Relaxed crystal structures

Au2Cd3 (P-3m1), relaxed in r2SCAN:
{"group": "P-3m1", "cell": {"a": 4.649, "c": 5.672}, "sites": [["Au", "2d", "1/3", "2/3", 0.1597], ["Cd", "1a", 0, 0, 0], ["Cd", "2d", "1/3", "2/3", 0.6472]]}

Au2Cd (Cmcm), relaxed in r2SCAN:
{"group": "Cmcm", "cell": {"a": 8.793, "b": 5.076, "c": 4.916}, "sites": [["Cd", "4c", 0, 0.1862, 0.25], ["Au", "8g", 0.334, 0.1818, 0.25]]}

Au3Cd5 (I4/mcm), relaxed in r2SCAN:
{"group": "I4/mcm", "cell": {"a": 10.799, "c": 5.428}, "sites": [["Au", "4a", 0, 0, 0.25], ["Au", "8h", 0.165, 0.665, 0], ["Cd", "4b", 0, 0.5, 0.25], ["Cd", "16k", 0.0797, 0.2247, 0]]}

Au4Hg2Cd3 (I4/mmm), relaxed in r2SCAN:
{"group": "I4/mmm", "cell": {"a": 3.562, "c": 27.98}, "sites": [["Cd", "2a", 0, 0, 0], ["Cd", "4e", 0, 0, 0.1078], ["Au", "4e", 0, 0, 0.4469], ["Au", "4e", 0, 0, 0.3416], ["Hg", "4e", 0, 0, 0.2178]]}

AuHg (Pm-3m), relaxed in r2SCAN:
{"group": "Pm-3m", "cell": {"a": 3.399}, "sites": [["Au", "1a", 0, 0, 0], ["Hg", "1b", 0.5, 0.5, 0.5]]}

Pd3Au2Hg2Cd4 (I4/mmm), relaxed in r2SCAN:
{"group": "I4/mmm", "cell": {"a": 3.146, "c": 40.739}, "sites": [["Pd", "2a", 0, 0, 0], ["Cd", "4e", 0, 0, 0.4579], ["Au", "4e", 0, 0, 0.0886], ["Cd", "4e", 0, 0, 0.365], ["Pd", "4e", 0, 0, 0.177], ["Hg", "4e", 0, 0, 0.2789]]}

Pd3Au2Hg2Cd4 (Cmmm), relaxed in r2SCAN:
{"group": "Cmmm", "cell": {"a": 3.142, "b": 41.15, "c": 3.144}, "sites": [["Pd", "2a", 0, 0, 0], ["Pd", "4i", 0, 0.1752, 0], ["Au", "4i", 0, 0.0877, 0], ["Hg", "4j", 0, 0.2809, 0.5], ["Cd", "4j", 0, 0.3666, 0.5], ["Cd", "4j", 0, 0.4584, 0.5]]}

Pt3Au2Hg2Cd4 (Cmmm), relaxed in r2SCAN:
{"group": "Cmmm", "cell": {"a": 3.006, "b": 44.093, "c": 3.056}, "sites": [["Pt", "2a", 0, 0, 0], ["Pt", "4i", 0, 0.1762, 0], ["Au", "4i", 0, 0.0882, 0], ["Hg", "4j", 0, 0.2792, 0.5], ["Cd", "4j", 0, 0.3656, 0.5], ["Cd", "4j", 0, 0.4579, 0.5]]}

Pd3Au2Hg2Cd4 (Cmmm), relaxed in PBEsol:
{"group": "Cmmm", "cell": {"a": 3.048, "b": 41.114, "c": 3.151}, "sites": [["Pd", "2a", 0, 0, 0], ["Pd", "4i", 0, 0.0838, 0], ["Au", "4i", 0, 0.1713, 0], ["Hg", "4j", 0, 0.2803, 0.5], ["Cd", "4j", 0, 0.3742, 0.5], ["Cd", "4j", 0, 0.458, 0.5]]}

Pd3Au3Hg2Cd5 (C2/m), relaxed in r2SCAN:
{"group": "C2/m", "cell": {"a": 6.209, "b": 6.229, "c": 24.92, "beta": 93.26}, "sites": [["Cd", "4e", 0.25, 0.25, 0], ["Pd", "4i", 0.0165, 0, 0.0705], ["Pd", "4i", 0.5163, 0, 0.0703], ["Cd", "8j", 0.2829, 0.2503, 0.141], ["Au", "4i", 0.0521, 0, 0.2201], ["Au", "4i", 0.5505, 0, 0.2175], ["Cd", "8j", 0.3199, 0.2502, 0.2964], ["Pd", "4i", 0.0869, 0, 0.3699], ["Au", "4i", 0.587, 0, 0.3697], ["Hg", "8j", 0.3582, 0.2501, 0.4489]]}

Rh2Au2Hg2Cd3 (Cmmm), relaxed in PBEsol:
{"group": "Cmmm", "cell": {"a": 3.061, "b": 34.292, "c": 3.059}, "sites": [["Cd", "2a", 0, 0, 0], ["Au", "4j", 0, 0.4438, 0.5], ["Cd", "4i", 0, 0.1127, 0], ["Rh", "4j", 0, 0.3377, 0.5], ["Hg", "4i", 0, 0.2134, 0]]}

Rh2Au2Hg2Cd3 (Cmmm), relaxed in r2SCAN:
{"group": "Cmmm", "cell": {"a": 3.118, "b": 33.88, "c": 3.139}, "sites": [["Cd", "2a", 0, 0, 0], ["Au", "4j", 0, 0.4437, 0.5], ["Cd", "4i", 0, 0.1126, 0], ["Rh", "4j", 0, 0.3384, 0.5], ["Hg", "4i", 0, 0.2124, 0]]}

Rh2Pd3Au4Hg2Cd8 (Cmmm), relaxed in r2SCAN:
{"group": "Cmmm", "cell": {"a": 3.141, "b": 69.975, "c": 3.12}, "sites": [["Pd", "2a", 0, 0, 0], ["Cd", "4j", 0, 0.4752, 0.5], ["Au", "4i", 0, 0.0521, 0], ["Cd", "4j", 0, 0.4206, 0.5], ["Pd", "4i", 0, 0.1041, 0], ["Cd", "4j", 0, 0.3711, 0.5], ["Au", "4i", 0, 0.1561, 0], ["Cd", "4j", 0, 0.3165, 0.5], ["Rh", "4i", 0, 0.2073, 0], ["Hg", "4j", 0, 0.2681, 0.5]]}

RhAu2Hg2Cd3 (C2/m), relaxed in PBEsol:
{"group": "C2/m", "cell": {"a": 6.494, "b": 6.28, "c": 15.702, "beta": 96.02}, "sites": [["Cd", "4e", 0.25, 0.25, 0], ["Au", "4i", 0.0333, 0, 0.1186], ["Au", "4i", 0.5302, 0, 0.1126], ["Cd", "8j", 0.3114, 0.2505, 0.2286], ["Rh", "4i", 0.0863, 0, 0.3241], ["Hg", "8j", 0.3585, 0.2526, 0.421]]}

Rh2Pd5Au6Hg2Cd12 (Cmmm), relaxed in PBEsol:
{"group": "Cmmm", "cell": {"a": 3.078, "b": 99.9, "c": 3.069}, "sites": [["Pd", "2a", 0, 0, 0], ["Cd", "4j", 0, 0.4825, 0.5], ["Au", "4i", 0, 0.0368, 0], ["Cd", "4j", 0, 0.444, 0.5], ["Pd", "4i", 0, 0.0736, 0], ["Cd", "4j", 0, 0.4089, 0.5], ["Au", "4i", 0, 0.1103, 0], ["Cd", "4j", 0, 0.3704, 0.5], ["Pd", "4i", 0, 0.1471, 0], ["Cd", "4j", 0, 0.3353, 0.5], ["Au", "4i", 0, 0.1839, 0], ["Cd", "4j", 0, 0.2968, 0.5], ["Rh", "4i", 0, 0.2201, 0], ["Hg", "4j", 0, 0.2625, 0.5]]}

Rh2Pd5Au6Hg2Cd12 (Cmmm), relaxed in r2SCAN:
{"group": "Cmmm", "cell": {"a": 3.125, "b": 98.443, "c": 3.161}, "sites": [["Pd", "2a", 0, 0, 0], ["Cd", "4j", 0, 0.4825, 0.5], ["Au", "4i", 0, 0.0367, 0], ["Cd", "4j", 0, 0.444, 0.5], ["Pd", "4i", 0, 0.0735, 0], ["Cd", "4j", 0, 0.4091, 0.5], ["Au", "4i", 0, 0.1102, 0], ["Cd", "4j", 0, 0.3705, 0.5], ["Pd", "4i", 0, 0.1469, 0], ["Cd", "4j", 0, 0.3356, 0.5], ["Au", "4i", 0, 0.1837, 0], ["Cd", "4j", 0, 0.297, 0.5], ["Rh", "4i", 0, 0.2198, 0], ["Hg", "4j", 0, 0.2629, 0.5]]}

RhAuCd2 (P4/mmm), relaxed in r2SCAN:
{"group": "P4/mmm", "cell": {"a": 4.234, "c": 3.852}, "sites": [["Rh", "1a", 0, 0, 0], ["Au", "1c", 0.5, 0.5, 0], ["Cd", "2e", 0, 0.5, 0.5]]}

Rh2Pd5Au6Hg2Cd12 (C2/m), relaxed in r2SCAN:
{"group": "C2/m", "cell": {"a": 6.15, "b": 6.093, "c": 51.67, "beta": 91.75}, "sites": [["Pd", "2a", 0, 0, 0], ["Pd", "2b", 0, 0.5, 0], ["Cd", "8j", 0.259, 0.25, 0.035], ["Rh", "4i", 0.0184, 0, 0.0713], ["Au", "4i", 0.5181, 0, 0.0709], ["Cd", "8j", 0.2775, 0.2501, 0.1074], ["Rh", "4i", 0.0367, 0, 0.1434], ["Au", "4i", 0.5365, 0, 0.1439], ["Cd", "8j", 0.2956, 0.2501, 0.1797], ["Au", "4i", 0.0549, 0, 0.2176], ["Au", "4i", 0.5549, 0, 0.2189], ["Cd", "8j", 0.3145, 0.25, 0.2568], ["Pd", "4i", 0.0731, 0, 0.2916], ["Pd", "4i", 0.5732, 0, 0.2916], ["Cd", "8j", 0.332, 0.2498, 0.3264], ["Au", "4i", 0.0912, 0, 0.365], ["Au", "4i", 0.5918, 0, 0.3648], ["Cd", "8j", 0.3513, 0.2497, 0.4035], ["Pd", "4i", 0.1101, 0, 0.4383], ["Pd", "4i", 0.6102, 0, 0.4381], ["Hg", "8j", 0.3693, 0.2501, 0.4748]]}
